Relaxed point defects in Ba3TiS5 (I4/mcm)

Each is one defect in a periodic cell, named by the atoms that it adds and removes. Nearby atoms may have rearranged, and its site needn't be the most stable one. Unless it was free, the lattice is the bulk crystal's, which may come from another functional.

One S vacancy (Ba24S39Ti8, net moment 1.2 μB), relaxed in r2SCAN+rVV10:
71
Lattice="-8.4249 -8.4249 0 8.4249 -8.4249 0 0 -16.8498 13.8586" pbc="T T T"
Ba 1.467 -13.855 0
Ba -1.33 -11.289 0
Ba -5.43 -9.892 0
Ba 2.864 -9.755 0
S 0 -8.425 0
Ba -2.864 -7.095 0
Ba 5.43 -6.958 0
Ba 1.33 -5.561 0
S -4.212 -4.212 0
S 4.212 -4.212 0
Ba -1.467 -2.995 0
S 2.788 -15.761 2.033
S -1.089 -14.062 2.033
S -7.336 -11.213 2.033
S 5.637 -9.514 2.033
S 1.266 -11.378 2.099
S -2.953 -9.691 2.099
S 2.953 -7.159 2.099
S -1.266 -5.472 2.099
Ti -4.162 -16.821 3.443
Ti 0.029 -12.688 3.443
Ti 8.396 -12.587 3.443
Ti -4.263 -8.454 3.443
Ba 0 -8.425 3.442
Ba -4.212 -12.637 3.539
Ba 4.212 -12.637 3.539
Ba 0 -16.85 3.742
S 5.411 -15.575 4.789
S -7.15 -13.836 4.789
S -1.275 -11.439 4.789
S 3.014 -9.699 4.789
S -1.295 -19.817 4.855
S 2.967 -18.145 4.855
S -2.967 -15.555 4.855
S 1.295 -13.883 4.855
Ba -1.37 -22.436 6.929
Ba 1.349 -19.746 6.929
Ba -2.896 -18.199 6.929
Ba 5.587 -18.219 6.929
S 0 -16.85 6.929
Ba -5.587 -15.48 6.929
Ba 2.896 -15.5 6.929
Ba -1.349 -13.954 6.929
S -4.212 -12.637 6.929
S 4.212 -12.637 6.929
Ba 1.37 -11.263 6.929
S 0 -8.425 6.929
S -1.295 -19.817 9.004
S 2.967 -18.145 9.004
S -2.967 -15.555 9.004
S 1.295 -13.883 9.004
S -3.014 -24 9.07
S 1.275 -22.261 9.07
S 7.15 -19.864 9.07
S -5.411 -18.124 9.07
Ba 0 -16.85 10.117
Ba -4.212 -21.062 10.32
Ba 4.212 -21.062 10.32
Ba 0 -25.275 10.417
Ti 4.263 -25.246 10.416
Ti -8.396 -21.112 10.416
Ti -0.029 -21.012 10.416
Ti 4.162 -16.878 10.416
S 1.266 -28.228 11.76
S -2.953 -26.541 11.76
S -5.637 -24.186 11.825
S 2.953 -24.009 11.76
S 7.336 -22.487 11.825
S -1.266 -22.321 11.76
S 1.089 -19.637 11.825
S -2.788 -17.939 11.825
